Relaxed surfaces of ZnBeTe2 (I-42d)

Miller indices refer to the conventional cell with roughly a = 5.9 Å, c = 11.7 Å. A slab's termination, or an adsorbate's site, needn't be the most stable one. Unless it was free, the lattice is the bulk crystal's, which may come from another functional.

A (110) slab with CO added as an adsorbate (6 Be, 1 C, 1 O, 12 Te and 6 Zn atoms), relaxed in r2SCAN+rVV10 with the first 12 atoms held:
26
Lattice="7.1473 0 0 -2.3221 6.7596 0 0 0 24.8574" pbc="T T F"
Te 2.509 6.004 5.685
Te -0.11 2.473 5.922
Be 6.86 0.166 6.491
Zn 2.145 3.588 6.485
Zn 1.362 6.689 7.949
Be -1.09 3.331 7.994
Te -1.121 5.791 7.959
Te 3.742 2.549 8.222
Te 0.148 2.587 10.01
Be 2.485 3.325 10.187
Te 2.439 5.78 10.199
Zn -2.249 6.721 10.167
Te 3.601 2.398 12.153
Zn -1.096 3.347 12.186
Be 1.328 6.703 12.176
Te -1.01 5.966 12.347
Te 2.581 5.929 14.149
Te 0.036 2.414 14.374
Zn 2.524 3.302 14.395
Be -2.243 6.711 14.356
Zn 3.318 0.216 15.898
Be 5.9 3.451 16.162
Te -1.275 5.888 16.44
Te 3.649 2.642 16.668
C -0.417 2.958 17.605
O 0.076 2.655 18.575

A (110) slab with CO added as an adsorbate (6 Be, 1 C, 1 O, 12 Te and 6 Zn atoms), relaxed in r2SCAN+rVV10 with the first 12 atoms held:
26
Lattice="7.1473 0 0 -2.3221 6.7596 0 0 0 24.8574" pbc="T T F"
Te 2.509 6.004 5.685
Te -0.11 2.473 5.922
Be 6.86 0.166 6.491
Zn 2.145 3.588 6.485
Zn 1.362 6.689 7.949
Be -1.09 3.331 7.994
Te -1.121 5.791 7.959
Te 3.742 2.549 8.222
Te 0.148 2.587 10.01
Be 2.485 3.325 10.187
Te 2.439 5.78 10.199
Zn -2.249 6.721 10.167
Te 3.604 2.397 12.15
Zn -1.086 3.34 12.194
Be 1.324 6.706 12.171
Te -1.008 5.965 12.344
Te 2.577 5.933 14.126
Be -2.248 6.708 14.346
Te 0.044 2.409 14.406
Zn 2.528 3.31 14.386
Be 5.697 3.539 15.874
Zn 3.475 0.047 16.104
Te -1.267 5.851 16.417
Te 3.666 2.605 16.645
C 2.094 6.044 17.87
O 2.403 5.822 18.929

A (110) slab with CO added as an adsorbate (6 Be, 1 C, 1 O, 12 Te and 6 Zn atoms), relaxed in r2SCAN+rVV10 with the first 12 atoms held:
26
Lattice="7.1473 0 0 -2.3221 6.7596 0 0 0 24.8574" pbc="T T F"
Te 2.509 6.004 5.685
Te -0.11 2.473 5.922
Be 6.86 0.166 6.491
Zn 2.145 3.588 6.485
Zn 1.362 6.689 7.949
Be -1.09 3.331 7.994
Te -1.121 5.791 7.959
Te 3.742 2.549 8.222
Te 0.148 2.587 10.01
Be 2.485 3.325 10.187
Te 2.439 5.78 10.199
Zn -2.249 6.721 10.167
Te 3.6 2.399 12.156
Zn -1.089 3.341 12.191
Be 1.324 6.704 12.172
Te -1.013 5.966 12.348
Te 2.579 5.928 14.135
Te 0.041 2.409 14.399
Zn 2.522 3.311 14.403
Be -2.254 6.708 14.362
Zn 3.328 0.181 15.907
Be 5.7 3.542 15.866
Te -1.271 5.849 16.431
Te 3.671 2.617 16.659
O 2.207 5.933 18.245
C 2.786 5.428 19.073

A (110) slab (6 Be, 12 Te and 6 Zn atoms), relaxed in r2SCAN+rVV10 with the first 12 atoms held:
24
Lattice="7.1473 0 0 -2.3221 6.7596 0 0 0 24.8574" pbc="T T F"
Te 2.509 6.004 5.685
Te -0.11 2.473 5.922
Be 6.86 0.166 6.491
Zn 2.145 3.588 6.485
Zn 1.362 6.689 7.949
Be -1.09 3.331 7.994
Te -1.121 5.791 7.959
Te 3.742 2.549 8.222
Te 0.148 2.587 10.01
Be 2.485 3.325 10.187
Te 2.439 5.78 10.199
Zn -2.249 6.721 10.167
Te 3.601 2.401 12.157
Zn -1.087 3.343 12.191
Be 1.326 6.705 12.171
Te -1.011 5.968 12.346
Te 2.58 5.93 14.136
Te 0.041 2.411 14.398
Zn 2.523 3.31 14.406
Be -2.252 6.711 14.359
Zn 3.306 0.215 15.871
Be 5.703 3.546 15.867
Te -1.27 5.854 16.432
Te 3.672 2.63 16.671
